Relaxed structures from a DFT study of N on O's site in amorphous In-Ga-Zn oxide (In:Ga:Zn = 1:4:1)

They can include metastable forms and reference structures, such as a clean host or a free molecule. Learned potentials proposed many of the starting structures, and made any amorphous part.

A periodic cell (Ga48In12NO101Zn12, charge -1), relaxed in r2SCAN:
174
Lattice="12.8583 0 0 0 12.8583 0 0 0 12.8583" pbc="T T T"
O 0.751 7.404 0.008
Ga 11.87 8.131 0.089
Ga 6.16 10.169 0.101
O 2.664 10.891 0.109
Ga 9.679 2.417 0.288
Ga 6.498 6.713 0.331
In 1.699 12.792 0.262
Ga 3.424 5.159 0.546
O 11.005 6.447 0.641
O 7.456 11.484 0.602
O 6.007 1.2 0.696
O 8.155 5.856 0.703
O 6.729 8.518 0.862
Zn 11.667 12.387 0.85
O 11.138 1.572 0.993
O 4.136 3.45 0.988
O 1.472 2.074 1.234
Ga 5.048 12.448 1.255
Zn 7.035 4.315 1.497
Ga 9.019 11.383 1.595
O 3.434 0.406 1.74
O 8.581 2.876 1.722
O 5.16 10.597 1.669
O 2.014 8.86 1.786
O 0.524 12.119 1.873
Ga 3.127 2.283 1.991
In 12.539 2.738 2.004
O 5.92 5.986 1.973
O 11.75 8.775 1.959
O 2.992 5.778 2.291
Zn 3.577 9.772 2.28
Zn 7.056 1.539 2.364
Ga 11.293 5.989 2.375
O 10.595 11.924 2.505
O 11.051 4.181 2.596
O 8.823 9.729 2.551
Ga 0.559 8.227 2.662
O 0.18 6.402 2.84
In 6.816 8.809 2.913
O 8.255 12.815 2.973
O 6.438 3.204 3.073
Ga 4.574 6.474 3.093
O 5.655 0.043 3.176
Ga 9.407 3.535 3.212
Ga 10.33 8.876 3.156
O 10.093 7.026 3.382
O 4.653 8.321 3.442
Ga 1.613 5.433 3.543
Ga 0.366 12.853 3.479
Ga 10.061 0.453 3.636
O 11.946 1.33 3.614
O 0.962 3.712 3.579
O 3.686 2.479 3.78
In 3.752 0.083 4.021
O 3.404 10.758 4.086
Ga 6.99 11.99 4.073
Ga 5.181 3.57 4.273
O 0.624 8.826 4.349
O 1.812 0.612 4.41
O 9.621 2.131 4.41
O 8.567 4.633 4.37
O 6.376 10.277 4.398
O 4.666 5.314 4.523
Ga 8.717 6.41 4.469
O 7.248 7.506 4.494
Zn 1.585 10.433 4.671
Zn 1.827 2.551 4.835
O 12.855 11.65 4.863
O 10.598 9.333 5.005
Ga 4.687 9.609 5.023
O 2.149 6.295 5.079
Zn 11.661 2.5 5.176
O 10.005 12.349 5.278
Ga 11.232 10.992 5.422
O 7.264 12.515 5.848
O 4.534 0.546 5.943
O 11.028 4.117 5.927
O 5.451 3.187 6.143
Zn 9.205 3.367 6.073
O 9.148 7.008 6.183
In 1.111 7.841 6.151
In 3.877 6.135 6.344
O 12.07 7.012 6.343
O 4.593 8.203 6.302
O 12.626 1.623 6.536
Ga 10.589 8.064 6.482
O 1.722 9.872 6.52
O 2.346 2.634 6.641
O 4.584 10.761 6.634
Ga 8.91 12.771 6.747
Ga 4.04 2.085 6.801
In 7.227 7.563 6.779
Ga 5.671 12.238 6.782
In 0.415 12.622 6.929
Ga 11.747 5.292 7.099
O 5.879 6 7.053
O 11.772 11.198 7.191
O 8.199 4.381 7.314
O 9.285 1.581 7.38
Ga 6.394 4.253 7.353
Ga 2.906 10.768 7.546
O 0.578 4.826 7.61
O 2.263 12.448 7.75
O 2.265 7.18 7.764
O 3.633 4.825 8.032
O 6.588 9.214 7.987
O 9.057 11.38 7.956
In 0.628 2.758 8.103
Ga 4.801 8.708 8.122
O 10.356 8.775 8.147
O 10.641 5.914 8.427
Ga 10.656 10.546 8.486
O 6.318 12.424 8.474
O 4.432 1.933 8.588
Ga 1.977 5.436 8.651
O 7.765 6.693 8.798
O 11.533 3.192 8.94
Ga 9.004 5.207 8.904
O 3.38 9.612 8.899
Ga 10.008 2.196 8.967
O 0.495 0.856 9.187
O 5.969 4.103 9.231
In 7.469 10.732 9.214
Ga 4.045 3.583 9.409
Zn 5.951 6.029 9.43
O 4.644 7.394 9.435
Ga 1.984 8.221 9.516
N 0.208 8.789 9.513
Ga 5.281 0.63 9.607
O 2.029 3.556 9.576
Ga 2.103 0.031 9.744
O 8.887 3.486 9.725
In 11.475 7.413 9.746
O 3.912 12.327 9.787
O 2.07 6.411 10.217
O 11.077 10.981 10.202
O 10.601 0.965 10.29
O 1.583 11.226 10.341
Ga 8.082 7.542 10.46
O 8.34 9.325 10.493
Ga 12.853 10.316 10.633
Zn 7.287 3.278 10.707
O 9.289 6.162 10.75
O 7.97 12.099 10.721
Ga 12.429 1.103 10.829
Zn 11.576 3.977 10.775
O 12.248 5.755 10.845
O 6.183 1.504 10.929
In 3.672 10.755 11.127
O 3.952 3.279 11.237
O 6.534 6.941 11.301
Ga 4.562 7.772 11.276
O 2.819 8.683 11.337
Ga 9.624 12.665 11.343
O 2.297 1.081 11.39
Ga 1.959 2.977 11.421
O 5.369 9.475 11.412
O 0.071 2.743 11.48
Zn 9.871 9.95 11.526
O 10.678 8.261 11.572
Ga 0.978 6.04 11.668
O 12.675 12.648 12.046
Ga 6.981 0.136 12.145
O 10.21 3.905 12.241
O 5.312 11.95 12.251
O 8.677 1.093 12.357
O 6.638 3.815 12.428
O 12.825 9.811 12.443
Ga 5.241 2.65 12.455
O 1.879 4.636 12.501
Ga 9.631 5.642 12.506
O 4.434 6.515 12.655
Ga 1.698 9.203 12.825
O 10.052 11.451 12.753

A periodic cell (Ga48In12NO101Zn12, charge -1), relaxed in HSE06:
174
Lattice="12.8583 0 0 0 12.8583 0 0 0 12.8583" pbc="T T T"
O 0.751 7.399 0
Ga 11.874 8.118 0.075
Ga 6.144 10.177 0.123
O 2.639 10.912 0.085
Ga 9.676 2.425 0.298
Ga 6.497 6.731 0.337
In 1.681 12.802 0.267
Ga 3.429 5.161 0.545
O 10.99 6.453 0.643
O 7.453 11.482 0.607
O 5.997 1.199 0.693
O 8.145 5.863 0.698
O 6.715 8.529 0.894
Zn 11.654 12.417 0.854
O 11.136 1.6 1.01
O 4.122 3.444 0.976
Ga 5.028 12.457 1.247
O 1.459 2.085 1.257
Zn 7.027 4.316 1.488
Ga 9.015 11.377 1.589
O 3.425 0.414 1.736
O 8.583 2.888 1.729
O 5.131 10.617 1.663
O 2.017 8.866 1.767
O 0.509 12.142 1.876
Ga 3.12 2.284 1.994
In 12.539 2.733 2.038
O 5.905 5.984 1.959
O 11.758 8.764 1.951
O 2.996 5.776 2.291
Zn 3.582 9.752 2.309
Zn 7.043 1.545 2.365
Ga 11.3 5.995 2.37
O 10.572 11.942 2.497
O 11.058 4.19 2.595
Ga 0.569 8.223 2.644
O 8.835 9.725 2.55
O 0.189 6.401 2.826
In 6.832 8.809 2.932
O 8.241 12.821 2.987
O 6.44 3.212 3.081
Ga 4.576 6.473 3.091
Ga 10.344 8.878 3.148
O 5.641 0.044 3.18
Ga 9.419 3.541 3.211
O 10.105 7.032 3.383
O 4.665 8.317 3.447
Ga 0.365 -0.001 3.488
Ga 1.614 5.43 3.54
Ga 10.043 0.454 3.639
O 11.941 1.325 3.628
O 0.963 3.716 3.592
O 3.691 2.491 3.774
In 3.752 0.076 4.021
O 3.402 10.755 4.1
Ga 6.975 12 4.077
Ga 5.179 3.576 4.273
O 0.658 8.801 4.334
O 1.827 0.62 4.375
O 9.625 2.137 4.407
O 8.592 4.647 4.367
O 6.369 10.284 4.385
O 4.67 5.322 4.522
Ga 8.729 6.422 4.469
O 7.265 7.514 4.499
Zn 1.578 10.424 4.69
Zn 1.841 2.546 4.839
O 0.008 11.658 4.875
O 10.63 9.344 4.993
Ga 4.689 9.61 5.029
O 2.156 6.277 5.08
Zn 11.633 2.474 5.209
O 10.001 12.35 5.279
Ga 11.24 11.007 5.42
O 4.537 0.545 5.939
O 7.257 12.504 5.856
O 11.029 4.11 5.951
O 5.449 3.2 6.143
Zn 9.194 3.404 6.068
In 1.122 7.82 6.136
O 9.156 7.031 6.177
In 3.885 6.139 6.339
O 12.08 7.01 6.346
O 4.576 8.208 6.303
O 12.651 1.622 6.543
Ga 10.608 8.072 6.467
O 1.718 9.837 6.524
O 2.354 2.621 6.649
O 4.577 10.76 6.634
Ga 8.905 12.769 6.747
Ga 4.049 2.086 6.796
In 7.247 7.553 6.8
Ga 5.662 12.233 6.786
O 5.882 6.017 7.046
In 0.398 12.63 6.981
Ga 11.75 5.295 7.105
O 11.763 11.215 7.189
O 8.184 4.388 7.325
O 9.29 1.569 7.387
Ga 6.38 4.271 7.36
Ga 2.896 10.743 7.54
O 0.574 4.821 7.626
O 2.272 7.167 7.749
O 2.246 12.414 7.756
O 3.641 4.82 8.018
O 6.591 9.204 7.982
O 9.054 11.379 7.956
In 0.631 2.762 8.107
Ga 4.805 8.695 8.118
O 10.377 8.779 8.125
O 10.645 5.913 8.437
Ga 10.654 10.543 8.476
O 6.296 12.395 8.482
O 4.46 1.931 8.577
Ga 1.991 5.433 8.637
O 7.768 6.689 8.808
Ga 9.007 5.206 8.912
O 3.384 9.598 8.891
Ga 10.009 2.192 8.969
O 11.539 3.173 8.95
O 0.497 0.852 9.181
O 5.962 4.116 9.231
In 7.478 10.732 9.208
Ga 4.048 3.572 9.398
O 4.653 7.399 9.447
Zn 5.961 6.037 9.465
Ga 1.994 8.212 9.504
N 0.217 8.762 9.5
Ga 5.276 0.621 9.609
O 2.044 3.549 9.562
O 8.884 3.482 9.716
In 11.495 7.405 9.743
Ga 2.093 0.016 9.756
O 3.901 12.333 9.81
O 2.072 6.407 10.201
O 11.098 10.962 10.182
O 10.596 0.958 10.295
O 1.575 11.211 10.33
Ga 8.091 7.546 10.464
O 8.348 9.327 10.471
Ga 0.001 10.285 10.61
Zn 7.278 3.258 10.695
O 7.968 12.096 10.725
Ga 12.429 1.105 10.823
Zn 11.581 3.981 10.783
O 12.257 5.759 10.847
O 9.279 6.158 10.756
O 6.184 1.49 10.924
In 3.666 10.759 11.135
O 3.954 3.246 11.221
O 6.544 6.967 11.313
Ga 4.55 7.783 11.283
O 2.812 8.687 11.333
O 2.273 1.076 11.392
Ga 1.964 2.974 11.405
O 5.347 9.48 11.444
Ga 9.607 12.681 11.356
O 0.081 2.745 11.457
Zn 9.892 9.955 11.502
O 10.688 8.257 11.554
Ga 0.99 6.044 11.658
Ga 6.974 0.131 12.149
O 12.67 12.671 12.056
O 10.198 3.906 12.241
O 5.313 11.953 12.254
O 8.67 1.102 12.368
O 6.633 3.804 12.42
O 12.822 9.795 12.421
Ga 5.237 2.648 12.454
O 1.899 4.641 12.477
Ga 9.622 5.64 12.509
O 4.435 6.512 12.643
O 10.043 11.457 12.742
Ga 1.693 9.216 12.816
